Relaxed point defects in MgZnAl2Ga2Te2Se6 (P1)

Each is one defect in a periodic cell, named by the atoms that it adds and removes. Nearby atoms may have rearranged, and its site needn't be the most stable one. Unless it was free, the lattice is the bulk crystal's, which may come from another functional.

Zn in place of one Se atom (Al8Ga8Mg4Se23Te8Zn5, charge +2), relaxed in r2SCAN+rVV10:
56
Lattice="8.112 -8.0542 0.0035 8.285 8.0445 0.0019 0.0128 -7.8508 11.0825" pbc="T T T"
Mg 8.19 0.003 0.041
Zn 12.341 3.97 0.026
Al 3.998 0.048 0.106
Se 6.049 -4.029 1.463
Te 14.246 -0.246 1.54
Se 2.06 0.083 1.544
Se 10.285 0.064 1.523
Te 10.049 -4.22 1.594
Te 10.134 3.811 1.555
Te 6.035 0.361 1.674
Zn 14.296 -2.777 2.78
Ga 1.976 -1.95 2.814
Ga 10.126 -1.941 2.837
Ga 6.035 -5.976 2.916
Ga 6.129 2.773 2.879
Se 4.067 -2.091 3.988
Se 3.916 -5.91 4.055
Se 12.141 -5.771 4.127
Se 8.094 -1.924 4.145
Se 8.042 -10.017 4.224
Se 8.113 -6.046 4.151
Se 12.217 -2.038 4.161
Se 8.191 2.094 4.181
Mg 4.21 0.081 5.363
Al 3.924 -3.964 5.468
Al 8.083 0.099 5.514
Al 7.997 -7.966 5.603
Mg 4.103 -7.926 5.586
Zn 8.202 -3.963 5.561
Al 12.106 -3.971 5.626
Zn 8.304 4 5.683
Te 6.018 -4.119 7.03
Se 2.065 -3.82 6.999
Se 10.19 -3.847 7.047
Se 6.185 0.177 6.992
Te 10.127 -8.173 7.07
Se 6.141 -7.874 7.102
Te 14.221 -4.057 7.146
Te 10.137 -0.064 7.125
Ga 6.068 -1.862 8.249
Ga 10.241 -5.91 8.306
Ga 1.972 -5.835 8.331
Ga 6.038 -9.882 8.466
Se 8.115 -5.811 9.525
Se 8.015 -13.8 9.608
Se 12.172 -9.837 9.647
Se 4.054 -5.919 9.627
Se 8.131 -1.865 9.559
Se 8.119 -9.973 9.698
Se 12.264 -5.936 9.69
Se 4.007 -9.803 9.815
Al 8.593 -3.835 10.643
Zn 11.725 -11.897 10.75
Mg 0.122 -7.833 11.016
Al 7.966 -11.911 11.076
Al 12.126 -7.902 11.082

Zn in place of one Se atom (Al8Ga8Mg4Se23Te8Zn5, charge +4), loosely relaxed in r2SCAN+rVV10:
56
Lattice="8.112 -8.0542 0.0035 8.285 8.0445 0.0019 0.0128 -7.8508 11.0825" pbc="T T T"
Al 3.954 -0.001 0.032
Zn 12.351 3.972 0.019
Te 14.284 0.066 1.373
Se 6.043 -3.895 1.463
Te 6.088 -0.118 1.535
Se 2.087 0.137 1.54
Se 10.29 0.112 1.522
Te 10.125 3.815 1.544
Te 10.029 -4.209 1.598
Ga 2.001 -1.931 2.732
Ga 10.062 -1.915 2.768
Ga 6.031 -5.804 2.923
Zn 14.275 -1.677 3.186
Ga 6.174 1.69 3.264
Se 3.903 -5.895 4.035
Se 12.14 -5.851 4.048
Se 4.032 -2.085 3.994
Se 8.114 -6.037 4.132
Se 12.146 -2.013 4.192
Se 8.105 -1.924 4.177
Se 8.309 1.988 4.205
Se 8.094 -10.015 4.269
Al 3.908 -3.966 5.462
Zn 8.183 -3.983 5.549
Mg 4.127 0.003 5.462
Mg 4.053 -7.854 5.639
Al 7.99 -7.911 5.636
Al 12.184 -4.011 5.598
Al 8.136 -0.001 5.639
Zn 8.26 3.956 5.707
Se 10.224 -3.854 6.948
Te 6.003 -4.122 7.018
Se 2.039 -3.83 6.97
Se 6.171 0.17 7.004
Te 10.081 -8.171 7.125
Se 6.117 -7.875 7.1
Te 14.226 -4.114 7.156
Te 10.162 -0.089 7.238
Ga 10.243 -5.869 8.269
Ga 6.028 -1.88 8.253
Ga 6.033 -9.893 8.437
Ga 1.985 -5.808 8.357
Se 8.103 -5.783 9.47
Se 8.017 -13.778 9.6
Se 8.133 -10.007 9.627
Se 12.14 -9.828 9.65
Se 4.084 -5.906 9.648
Se 8.08 -1.869 9.567
Se 3.975 -9.851 9.744
Se 12.253 -5.906 9.654
Al 8.641 -3.831 10.587
Zn 11.679 -11.886 10.741
Mg 0.239 -7.83 10.926
Al 12.078 -7.867 11.026
Mg 8.324 -7.848 10.981
Al 7.949 -11.892 11.071

Zn in place of one Se atom (Al8Ga8Mg4Se23Te8Zn5, charge -2), relaxed in r2SCAN+rVV10:
56
Lattice="8.112 -8.0542 0.0035 8.285 8.0445 0.0019 0.0128 -7.8508 11.0825" pbc="T T T"
Zn 4.051 -3.991 0.041
Mg 8.145 0.068 0.046
Al 4.008 0.108 0.092
Al 8.058 4.216 0.07
Zn 12.24 -3.807 0.158
Se 6.054 -3.953 1.448
Zn 6.09 4.379 1.405
Te 9.99 -4.188 1.525
Te 14.219 -0.226 1.532
Se 2.046 0.074 1.504
Se 10.278 0.054 1.485
Te 10.245 3.881 1.526
Te 5.998 0.197 1.709
Ga 6.048 -5.962 2.809
Ga 2.013 -1.954 2.836
Ga 10.133 -1.971 2.826
Ga 6.076 2.661 3.029
Se 8.097 -6.025 4.125
Se 3.981 -5.883 4.077
Se 12.221 -2.116 4.068
Se 4.089 -2.041 4.097
Se 8.07 -9.974 4.174
Se 12.025 -5.919 4.249
Se 8.118 -1.88 4.192
Se 8.256 2.012 4.257
Al 8.016 -7.973 5.55
Al 3.962 -3.955 5.516
Mg 12.386 0.024 5.466
Zn 8.172 -3.956 5.552
Al 12.055 -3.987 5.567
Mg 4.183 0.046 5.589
Al 8.179 0.089 5.62
Zn 8.313 4.049 5.592
Se 6.121 -7.846 7.02
Se 2.059 -3.817 6.987
Se 10.164 -3.796 7.023
Te 6.04 -4.067 7.097
Te 14.211 -4.014 7.085
Se 6.258 0.182 7.053
Te 10.021 -8.04 7.17
Te 10.257 -0.03 7.174
Ga 6.023 -9.831 8.413
Ga 2.045 -5.787 8.416
Ga 10.136 -5.767 8.442
Ga 6.144 -1.803 8.422
Se 12.102 -9.735 9.541
Se 8.306 -1.88 9.477
Se 8.02 -13.773 9.608
Se 8.078 -9.934 9.681
Se 12.251 -5.849 9.685
Se 8.128 -5.655 9.73
Se 4.023 -9.749 9.779
Se 4.023 -5.785 9.77
Al 12.144 -7.86 11.03
Mg 8.357 0.172 10.975
Al 7.959 -11.872 11.072

Zn in place of one Se atom (Al8Ga8Mg4Se23Te8Zn5, charge -4), relaxed in r2SCAN+rVV10:
56
Lattice="8.112 -8.0542 0.0035 8.285 8.0445 0.0019 0.0128 -7.8508 11.0825" pbc="T T T"
Al 8.096 -4.176 0.026
Zn 4.004 -3.97 0.114
Mg 8.474 -0.015 0.057
Al 3.895 0.119 0.098
Al 12.144 0.149 0.083
Zn 4.069 3.877 0.059
Al 8.123 4.041 0.051
Zn 1.992 0.621 1.397
Se 6.14 -3.99 1.458
Te 6.183 -0.121 1.522
Te 14.263 -0.131 1.528
Se 10.403 0.585 1.534
Se 6.155 4.061 1.451
Te 10.12 -4.793 1.572
Te 10.153 4.334 1.631
Ga 9.59 -1.908 2.315
Ga 6.209 2.068 2.849
Ga 6.074 -5.964 2.858
Ga 1.895 -1.208 2.865
Se 11.91 -2.069 3.901
Se 4.015 -5.904 4.15
Se 4.062 -2.077 4.138
Se 12.276 -5.92 4.176
Se 7.948 -9.919 4.266
Se 8.07 -5.994 4.273
Se 8.216 2.026 4.252
Se 7.883 -1.846 4.372
Al 12.102 -3.847 5.394
Mg 12.347 -0.101 5.427
Al 3.971 -3.942 5.53
Mg 4.225 -0.022 5.549
Zn 8.081 -11.962 5.578
Al 7.958 -7.99 5.639
Zn 8.104 -3.874 5.65
Al 8.035 0.067 5.706
Se 10.228 -3.828 6.938
Te 14.163 -3.994 7.025
Se 2.029 -3.841 6.951
Se 6.06 -7.908 7.094
Te 10.08 -8.018 7.186
Te 5.985 -4.094 7.184
Te 10.182 -0.005 7.189
Se 6.142 0.219 7.217
Ga 2.027 -5.77 8.428
Ga 10.237 -5.728 8.424
Ga 6.092 -9.905 8.492
Ga 6.003 -1.849 8.486
Se 7.932 -13.742 9.439
Se 4.17 -5.856 9.541
Se 8.114 -1.96 9.623
Se 8.196 -10.035 9.73
Se 12.32 -5.772 9.68
Se 8.172 -5.732 9.685
Se 4.076 -9.795 9.787
Se 12.109 -9.818 9.881
Mg 0.132 -7.801 10.948

Zn in place of one Se atom (Al8Ga8Mg4Se23Te8Zn5, charge +3, atomic moments summing to 0.6 μB), loosely relaxed in r2SCAN+rVV10:
56
Lattice="8.112 -8.0542 0.0035 8.285 8.0445 0.0019 0.0128 -7.8508 11.0825" pbc="T T T"
Mg 8.241 0.005 0.031
Al 3.964 0.043 0.104
Se 6.043 -4.023 1.438
Te 14.244 -0.253 1.547
Se 10.302 0.072 1.542
Te 10.126 3.803 1.527
Te 10.056 -4.229 1.586
Se 2.057 0.094 1.567
Te 6.05 0.443 1.628
Ga 1.99 -1.965 2.786
Ga 10.118 -1.948 2.82
Ga 6.023 -5.964 2.897
Zn 14.293 -2.699 2.905
Ga 6.128 2.746 2.993
Se 3.901 -5.906 4.039
Se 4.086 -2.097 3.959
Se 8.107 -6.051 4.13
Se 8.079 -1.921 4.125
Se 8.069 -10.056 4.241
Se 12.112 -5.776 4.155
Se 12.194 -2.05 4.188
Se 8.229 2.083 4.212
Mg 4.222 0.052 5.355
Al 3.93 -3.968 5.455
Zn 8.184 -3.974 5.543
Al 8.062 0.071 5.527
Al 7.979 -7.97 5.583
Mg 4.122 -7.913 5.573
Zn 0.026 -4.067 5.729
Al 12.101 -3.975 5.667
Te 10.121 -8.173 7.042
Te 6.016 -4.114 7.029
Se 2.085 -3.828 7.013
Se 10.164 -3.849 7.049
Se 6.175 0.185 6.999
Se 6.145 -7.86 7.097
Te 10.146 -0.065 7.12
Te 14.222 -4.058 7.172
Ga 10.235 -5.92 8.305
Ga 6.053 -1.859 8.252
Ga 1.983 -5.845 8.357
Ga 6.047 -9.864 8.462
Se 8.1 -5.814 9.505
Se 8.016 -13.808 9.605
Se 12.142 -9.824 9.623
Se 4.082 -5.92 9.631
Se 8.121 -1.838 9.55
Se 8.126 -9.964 9.692
Se 12.267 -5.955 9.673
Se 4.008 -9.796 9.807
Al 8.627 -3.824 10.583
Zn 11.712 -11.888 10.725
Mg 0.12 -7.826 11.034
Al 7.972 -11.911 11.065
Al 12.128 -7.91 11.082
Zn 12.349 -3.899 11.081

Zn in place of one Se atom (Al8Ga8Mg4Se23Te8Zn5, charge -1, atomic moments summing to 0.5 μB), loosely relaxed in r2SCAN+rVV10:
56
Lattice="8.112 -8.0542 0.0035 8.285 8.0445 0.0019 0.0128 -7.8508 11.0825" pbc="T T T"
Zn 4.024 -3.999 0.06
Al 4.002 0.081 0.106
Mg 8.154 0.067 0.051
Te 10.082 -4.158 1.516
Se 6.071 -3.953 1.452
Se 2.044 0.097 1.514
Se 10.278 0.081 1.503
Te 10.134 3.916 1.498
Zn 6.117 4.27 1.466
Te 14.232 -0.204 1.55
Te 6 0.158 1.72
Ga 6.052 -5.943 2.836
Ga 1.975 -1.931 2.843
Ga 10.165 -1.94 2.844
Ga 6.023 2.554 3.089
Se 8.108 -6.008 4.144
Se 3.96 -5.872 4.055
Se 4.07 -2.052 4.065
Se 12.255 -2.109 4.073
Se 8.043 -9.965 4.19
Se 8.135 -1.888 4.186
Se 11.993 -5.92 4.278
Se 8.218 2.044 4.256
Al 3.946 -3.95 5.501
Mg 12.409 0.044 5.46
Al 8.022 -7.967 5.571
Zn 0.014 -3.974 5.621
Al 12.063 -3.971 5.588
Zn 8.186 -3.947 5.577
Mg 4.172 0.018 5.575
Al 8.163 0.095 5.602
Se 6.126 -7.844 7.037
Se 2.062 -3.795 6.993
Se 10.175 -3.786 7.046
Se 6.244 0.214 7.038
Te 6.026 -4.047 7.087
Te 14.208 -4.018 7.111
Te 10.251 -0.004 7.148
Te 10.043 -8.061 7.195
Ga 6.024 -9.831 8.431
Ga 2.048 -5.773 8.396
Ga 10.152 -5.775 8.433
Ga 6.149 -1.779 8.376
Se 8.301 -1.851 9.455
Se 8.046 -13.767 9.609
Se 12.155 -9.759 9.604
Se 8.088 -9.93 9.692
Se 12.249 -5.854 9.7
Se 4.073 -5.83 9.725
Se 8.1 -5.688 9.674
Se 4.009 -9.761 9.787
Al 8.012 -3.649 11.009
Mg 8.361 0.188 10.987
Al 7.992 -11.871 11.076
Zn 12.271 -11.756 11.075
Al 12.153 -7.841 11.071

Zn in place of one Se atom (Al8Ga8Mg4Se23Te8Zn5, charge -3, atomic moments summing to 0.4 μB), relaxed in r2SCAN+rVV10:
56
Lattice="8.112 -8.0542 0.0035 8.285 8.0445 0.0019 0.0128 -7.8508 11.0825" pbc="T T T"
Al 8.074 -4.171 0.03
Zn 3.996 -3.981 0.14
Mg 8.445 -0.023 0.075
Al 12.196 0.138 0.084
Zn 4.067 3.875 0.057
Al 8.097 4.032 0.057
Se 6.133 -3.956 1.47
Te 6.064 -0.107 1.467
Te 14.367 -0.091 1.517
Se 10.435 0.547 1.528
Se 6.134 4.079 1.462
Te 10.1 -4.772 1.583
Zn 2.164 0.615 1.592
Te 10.128 4.298 1.649
Ga 9.588 -1.9 2.332
Ga 6.176 2.068 2.829
Ga 6.089 -5.929 2.871
Ga 1.847 -1.312 2.945
Se 11.912 -2.078 3.897
Se 4.021 -5.89 4.138
Se 4.021 -2.039 4.119
Se 12.247 -5.931 4.163
Se 8.197 2.009 4.21
Se 7.927 -9.918 4.295
Se 8.07 -5.978 4.301
Se 7.857 -1.834 4.343
Al 12.087 -3.859 5.395
Mg 12.349 -0.098 5.408
Al 3.956 -3.926 5.513
Zn 16.349 -3.959 5.566
Mg 4.219 -0.002 5.581
Al 7.957 -7.972 5.671
Zn 8.137 -3.842 5.651
Al 8.02 0.072 5.69
Se 2.01 -3.81 6.924
Te 14.164 -4.024 7.026
Se 10.234 -3.809 6.96
Se 6.045 -7.916 7.103
Te 10.076 -8.03 7.211
Te 5.989 -4.042 7.158
Te 10.178 -0.004 7.158
Se 6.15 0.24 7.225
Ga 2.029 -5.753 8.361
Ga 10.229 -5.728 8.431
Ga 6.09 -9.928 8.474
Ga 6.03 -1.82 8.498
Se 7.988 -13.788 9.484
Se 4.162 -5.832 9.5
Se 8.155 -1.967 9.632
Se 8.187 -10.046 9.726
Se 4.047 -9.845 9.741
Se 12.311 -5.768 9.694
Se 8.165 -5.739 9.696
Se 12.134 -9.819 9.886
Mg 0.296 -7.827 10.948
Al 3.838 -7.74 11.019

Zn in place of one Te atom (Al8Ga8Mg4Se24Te7Zn5, charge +2), relaxed in r2SCAN+rVV10:
56
Lattice="8.112 -8.0542 0.0035 8.285 8.0445 0.0019 0.0128 -7.8508 11.0825" pbc="T T T"
Mg 0.009 -0.029 0.032
Mg 8.245 -0.033 0.02
Al 3.962 0.081 0.047
Zn 12.259 4.082 0.019
Al 12.118 -0.038 0.096
Se 6.057 -3.813 1.455
Se 10.244 -0.35 1.539
Se 6.175 4.235 1.461
Te 6.001 -0.056 1.627
Se 2.064 0.326 1.562
Te 10.176 4.039 1.592
Te 14.209 -0.08 1.667
Zn 10.121 -5.077 2.726
Ga 6.014 -5.829 2.82
Ga 10.158 -2.529 2.794
Ga 6.148 2.221 2.815
Ga 1.984 -1.771 2.936
Se 3.958 -5.775 4.063
Se 12.154 -5.804 4.143
Se 12.245 -2.128 4.065
Se 4.098 -1.969 4.077
Se 8.119 -1.92 4.131
Se 8.188 2.125 4.118
Se 8.025 -9.861 4.187
Se 8.097 -5.863 4.178
Mg 12.346 0.066 5.365
Al 3.946 -3.874 5.517
Al 8.142 0.098 5.476
Zn 8.078 -11.949 5.572
Al 8.044 -7.911 5.592
Al 12.14 -3.873 5.625
Mg 4.183 0.08 5.576
Zn 8.174 -3.798 5.665
Se 6.084 -7.772 6.965
Se 2.015 -3.731 6.954
Se 6.282 0.276 7.009
Te 6.016 -4.004 7.127
Se 10.22 -3.772 7.055
Te 10.191 0.029 7.088
Te 10.073 -7.991 7.197
Te 14.24 -4.025 7.153
Ga 5.967 -9.755 8.329
Ga 2.02 -5.726 8.273
Ga 6.173 -1.727 8.355
Ga 10.178 -5.731 8.468
Se 8.098 -9.958 9.552
Se 8.245 -1.891 9.615
Se 8.11 -13.837 9.666
Se 12.205 -9.792 9.655
Se 3.949 -9.745 9.722
Se 4.035 -5.86 9.665
Se 8.106 -5.732 9.719
Se 12.222 -5.888 9.793
Al 7.512 -11.88 10.72
Zn 4.617 -3.814 10.753
Al 8.125 -3.771 11.079

Zn in place of one Te atom (Al8Ga8Mg4Se24Te7Zn5, charge -2), relaxed in r2SCAN+rVV10:
56
Lattice="8.112 -8.0542 0.0035 8.285 8.0445 0.0019 0.0128 -7.8508 11.0825" pbc="T T T"
Mg 8.303 -0.1 0.024
Zn 12.299 4.014 0.023
Al 8.047 -4.203 0.146
Al 12.111 -0.014 0.057
Zn 12.137 -4.121 0.254
Zn 10.092 -4.081 1.371
Se 5.99 -3.911 1.425
Se 6.24 4.18 1.434
Se 2.068 0.151 1.473
Te 10.176 3.905 1.548
Te 14.217 -0.063 1.611
Te 6.011 -0.048 1.598
Se 10.293 -0.024 1.572
Ga 1.966 -1.876 2.823
Ga 6.134 2.239 2.833
Ga 6.009 -5.831 2.855
Ga 10.255 -2.273 2.889
Se 12.122 -5.738 4.039
Se 8.108 -5.891 4.128
Se 4.035 -2.004 4.085
Se 8.042 -9.88 4.167
Se 3.953 -5.828 4.153
Se 12.375 -1.943 4.214
Se 8.099 -1.79 4.22
Se 8.17 2.111 4.174
Mg 4.174 0.169 5.448
Al 8.033 -7.877 5.545
Al 12.175 -3.857 5.545
Zn 8.081 -11.94 5.583
Mg 4.117 -7.915 5.622
Al 3.914 -3.894 5.553
Zn 8.146 -3.816 5.566
Al 8.059 0.135 5.589
Se 2 -3.812 7.002
Se 10.221 -3.823 6.974
Te 10.096 -8.049 7.125
Se 6.2 -7.812 7.095
Te 6.01 -3.998 7.11
Te 14.241 -4.046 7.132
Se 6.159 0.241 7.055
Te 10.134 0.02 7.154
Ga 6.097 -9.853 8.449
Ga 10.194 -5.782 8.394
Ga 6.065 -1.757 8.432
Ga 1.973 -5.791 8.451
Se 7.944 -13.854 9.571
Se 4.096 -5.922 9.616
Se 8.202 -1.951 9.608
Se 8.118 -10.085 9.717
Se 3.991 -9.821 9.703
Se 12.239 -5.889 9.708
Se 8.137 -5.795 9.675
Se 12.2 -9.852 9.784
Mg 8.317 0.181 11.023
Al 3.978 -7.818 11.061
Al 8.107 -3.845 11.063

Zn in place of one Te atom (Al8Ga8Mg4Se24Te7Zn5, charge -4), loosely relaxed in r2SCAN+rVV10:
56
Lattice="8.112 -8.0542 0.0035 8.285 8.0445 0.0019 0.0128 -7.8508 11.0825" pbc="T T T"
Zn 12.332 3.952 0.075
Al 12.17 -0.044 0.181
Zn 12.002 -4.237 0.352
Zn 9.863 -4.055 1.252
Se 6.021 -3.805 1.337
Se 6.172 4.169 1.449
Se 2.049 0.016 1.476
Te 10.131 3.845 1.543
Te 6.001 -0.099 1.616
Se 10.233 -0.077 1.583
Te 14.226 0.034 1.716
Ga 7.718 -5.713 1.93
Ga 6.131 2.211 2.838
Ga 10.079 -2.338 2.861
Ga 1.97 -1.968 2.865
Se 12.111 -5.778 4.041
Se 4.027 -5.725 4.032
Se 4.012 -2.019 4.143
Se 8.044 -9.906 4.22
Se 12.218 -1.987 4.177
Se 8.153 2.084 4.214
Se 8.029 -1.832 4.332
Se 8.32 -5.896 4.413
Mg 4.025 -7.784 5.369
Mg 12.241 -7.896 5.475
Al 3.868 -4.006 5.517
Al 12.104 -3.883 5.532
Zn 8.089 -11.966 5.634
Al 8.058 -7.899 5.62
Al 8.017 0.125 5.649
Zn 8.133 -3.848 5.737
Se 6.059 -7.785 6.947
Te 14.177 -4.023 7.101
Se 1.995 -3.808 7.053
Se 10.254 -3.793 7.087
Te 10.15 0.012 7.121
Se 6.106 0.235 7.1
Te 10.125 -8.103 7.215
Te 5.936 -3.99 7.174
Ga 5.908 -9.768 8.321
Ga 1.947 -5.812 8.447
Ga 10.21 -5.809 8.432
Ga 5.979 -1.767 8.498
Se 7.926 -13.806 9.546
Se 7.999 -9.899 9.459
Se 8.149 -1.917 9.609
Se 3.893 -9.86 9.693
Se 4.056 -5.971 9.669
Se 8.12 -5.77 9.682
Se 12.224 -5.945 9.765
Se 12.134 -9.853 9.868
Al 7.929 -11.768 10.975
Al 3.956 -7.898 11.076
Mg 8.28 -7.942 11.083
Mg 16.317 -7.833 11.071
Al 8.06 -3.807 11.075

Zn in place of one Te atom (Al8Ga8Mg4Se24Te7Zn5, charge +1, atomic moments summing to 0.5 μB), loosely relaxed in r2SCAN+rVV10:
56
Lattice="8.112 -8.0542 0.0035 8.285 8.0445 0.0019 0.0128 -7.8508 11.0825" pbc="T T T"
Zn 4.056 -4.001 0.016
Mg 8.262 -0.052 0.007
Al 3.957 0.022 0.034
Al 12.148 -0.006 0.086
Al 8.047 -4.178 0.153
Se 6.186 4.219 1.426
Se 6.055 -3.865 1.48
Se 2.045 0.195 1.496
Te 10.191 3.957 1.545
Te 6.002 -0.051 1.617
Se 10.271 -0.138 1.561
Te 14.231 -0.07 1.642
Zn 9.687 -4.668 2.206
Ga 6.078 2.228 2.82
Ga 5.982 -5.823 2.859
Ga 10.211 -2.216 2.905
Ga 1.97 -1.847 2.872
Se 12.018 -5.71 3.981
Se 8.111 -5.855 4.137
Se 3.938 -5.839 4.137
Se 4.062 -1.997 4.069
Se 12.325 -2.02 4.133
Se 8.14 2.131 4.113
Se 8.025 -9.868 4.161
Se 8.105 -1.863 4.177
Mg 4.152 0.172 5.425
Al 3.907 -3.892 5.524
Al 8.104 0.146 5.518
Zn 8.073 -11.935 5.559
Mg 4.135 -7.952 5.572
Al 8.079 -7.914 5.573
Al 12.14 -3.875 5.571
Zn 8.172 -3.822 5.644
Se 10.226 -3.779 7.026
Se 1.988 -3.747 6.97
Se 6.2 0.259 6.988
Se 6.214 -7.87 7.09
Te 14.243 -4.069 7.118
Te 5.997 -4.027 7.106
Te 10.147 0.043 7.132
Te 10.12 -8.023 7.156
Ga 1.894 -5.723 8.349
Ga 6.12 -1.75 8.333
Ga 10.195 -5.757 8.423
Ga 6.143 -9.898 8.474
Se 7.958 -13.804 9.635
Se 8.206 -1.924 9.577
Se 4.024 -9.794 9.703
Se 12.169 -9.794 9.669
Se 3.954 -5.869 9.693
Se 12.244 -5.893 9.743
Se 8.119 -5.76 9.676
Se 8.22 -10.09 9.763
Zn 4.594 -3.826 10.748
Al 8.133 -3.806 11.046
Mg 8.303 0.173 11.024

Zn in place of one Te atom (Al8Ga8Mg4Se24Te7Zn5, charge -3, atomic moments summing to 0.6 μB), relaxed in r2SCAN+rVV10:
56
Lattice="8.112 -8.0542 0.0035 8.285 8.0445 0.0019 0.0128 -7.8508 11.0825" pbc="T T T"
Mg 8.261 -0.117 0.017
Al 7.98 -4.157 0.119
Al 12.112 -0.05 0.069
Zn 12.104 -4.105 0.242
Zn 10.036 -4.063 1.326
Se 5.926 -3.792 1.36
Se 2.047 0.128 1.449
Se 6.199 4.252 1.405
Te 10.146 3.915 1.532
Te 5.979 -0.13 1.592
Se 10.264 -0.053 1.554
Te 14.203 -0.127 1.61
Ga 6.078 -5.787 2.784
Ga 1.956 -1.879 2.832
Ga 6.148 2.236 2.779
Ga 10.223 -2.294 2.89
Se 12.095 -5.744 4.021
Se 3.95 -5.808 4.104
Se 4.024 -1.998 4.1
Se 8.052 -9.884 4.205
Se 8.184 -5.91 4.185
Se 12.347 -1.96 4.216
Se 8.186 2.098 4.208
Se 8.101 -1.796 4.261
Mg 12.272 -7.866 5.45
Al 3.912 -3.918 5.535
Al 12.158 -3.887 5.534
Zn 8.108 -11.965 5.608
Mg 4.12 -7.884 5.562
Al 8.081 -7.868 5.578
Zn 8.178 -3.847 5.588
Al 8.079 0.145 5.613
Se 2.024 -3.808 7.023
Se 10.236 -3.819 7.009
Se 6.189 -7.816 7.065
Te 6.005 -3.999 7.102
Te 14.233 -4.043 7.117
Se 6.152 0.239 7.05
Te 10.124 -8.086 7.182
Te 10.167 0.02 7.157
Ga 6.062 -9.842 8.426
Ga 10.206 -5.797 8.412
Ga 6.038 -1.758 8.427
Ga 1.985 -5.795 8.464
Se 7.943 -13.855 9.571
Se 3.918 -9.812 9.625
Se 4.102 -5.928 9.641
Se 8.2 -1.95 9.564
Se 8.109 -10.074 9.661
Se 12.149 -9.855 9.748
Se 12.239 -5.911 9.734
Se 8.135 -5.791 9.687
Al 3.97 -7.854 11.047
Mg 8.277 0.165 11.013
Al 8.068 -3.814 11.053
Zn 12.27 -3.807 11.058

Ga in place of one Se atom (Al8Ga9Mg4Se23Te8Zn4, charge +1), loosely relaxed in r2SCAN+rVV10:
56
Lattice="8.112 -8.0542 0.0035 8.285 8.0445 0.0019 0.0128 -7.8508 11.0825" pbc="T T T"
Zn 4.031 -4.022 0.043
Al 7.965 -4.043 0.043
Al 12.129 -0.008 0.023
Zn 4.257 4.054 0.01
Al 4 0.062 0.141
Mg 8.074 0.106 0.176
Se 6.206 4.255 1.431
Se 6.066 -3.88 1.491
Se 1.959 -0.007 1.484
Se 10.256 0.065 1.528
Te 10.133 3.857 1.495
Te 10.173 -4.143 1.591
Te 14.201 -0.12 1.607
Te 5.861 0.267 1.937
Ga 5.944 -5.895 2.799
Ga 1.904 -2.034 2.896
Ga 10.216 -1.875 2.946
Ga 5.895 2.63 3.342
Ga 10.552 -6.265 3.503
Se 4.032 -2.127 4.021
Se 3.921 -5.904 4.124
Se 12.333 -2.026 4.051
Se 7.997 -9.977 4.224
Se 7.996 -6.001 4.232
Se 8.147 -1.851 4.184
Se 8.23 2.158 4.178
Al 12.512 -4.126 5.212
Mg 4.116 0.068 5.293
Al 3.959 -3.978 5.54
Mg 4.112 -8.018 5.579
Al 8.011 -8.023 5.637
Zn 8.276 -3.85 5.631
Al 8.13 0.186 5.552
Zn 0.104 -3.945 5.686
Se 10.494 -4.02 6.7
Se 6.13 0.239 6.899
Te 10.139 -8.108 7.113
Se 6.148 -7.856 7.12
Te 14.316 -4.058 7.149
Te 6.077 -4.033 7.077
Se 2.122 -3.791 7.077
Te 10.158 -0.022 7.186
Ga 6.068 -1.759 8.326
Ga 2.059 -5.793 8.43
Ga 10.269 -5.818 8.358
Ga 6.053 -9.861 8.478
Se 8.183 -1.918 9.521
Se 8.164 -5.756 9.6
Se 8.064 -13.755 9.655
Se 12.149 -9.823 9.686
Se 4.108 -5.881 9.749
Se 12.3 -5.888 9.71
Se 8.105 -9.906 9.805
Se 4.011 -9.768 9.814
Al 8.063 -3.81 11.001
Mg 8.222 0.176 10.966

Ga in place of one Se atom (Al8Ga9Mg4Se23Te8Zn4, charge +3), relaxed in r2SCAN+rVV10:
56
Lattice="8.112 -8.0542 0.0035 8.285 8.0445 0.0019 0.0128 -7.8508 11.0825" pbc="T T T"
Mg 8.237 0.022 0.017
Zn 12.325 3.944 0.013
Al 3.975 0.052 0.096
Se 6.035 -4.042 1.448
Se 10.304 0.083 1.535
Te 10.098 3.814 1.524
Te 10.053 -4.224 1.59
Te 14.259 -0.247 1.551
Se 2.062 0.106 1.564
Te 6.052 0.356 1.644
Ga 14.296 -2.769 2.805
Ga 1.976 -1.953 2.778
Ga 10.125 -1.938 2.807
Ga 6.031 -5.945 2.944
Ga 6.137 2.609 3.003
Se 3.897 -5.904 4.044
Se 4.056 -2.101 3.963
Se 12.125 -5.742 4.136
Se 8.108 -1.92 4.134
Se 8.036 -10.021 4.24
Se 8.116 -6.033 4.153
Se 12.228 -2.027 4.183
Se 8.224 2.109 4.196
Mg 4.201 0.06 5.342
Al 3.916 -3.961 5.464
Al 8.079 0.081 5.524
Mg 4.112 -7.884 5.606
Al 7.98 -7.937 5.617
Zn 8.191 -3.95 5.566
Zn 8.129 -12.093 5.734
Al 12.123 -3.952 5.673
Te 10.127 -8.191 7.046
Te 6.007 -4.108 7.027
Se 2.069 -3.83 7.016
Se 6.169 0.192 6.972
Se 6.139 -7.856 7.122
Se 10.188 -3.85 7.051
Te 10.135 -0.071 7.119
Te 14.23 -4.052 7.186
Ga 6.056 -1.849 8.232
Ga 1.962 -5.851 8.342
Ga 10.258 -5.933 8.285
Ga 6.04 -9.861 8.49
Se 8.125 -5.819 9.484
Se 8.115 -1.841 9.542
Se 8.005 -13.808 9.614
Se 12.162 -9.835 9.635
Se 4.056 -5.922 9.622
Se 8.124 -9.97 9.705
Se 12.277 -5.959 9.68
Se 4.001 -9.809 9.827
Al 8.638 -3.827 10.551
Zn 11.694 -11.896 10.718
Mg 0.146 -7.836 11.015
Al 7.965 -11.913 11.075
Al 12.125 -7.917 11.077
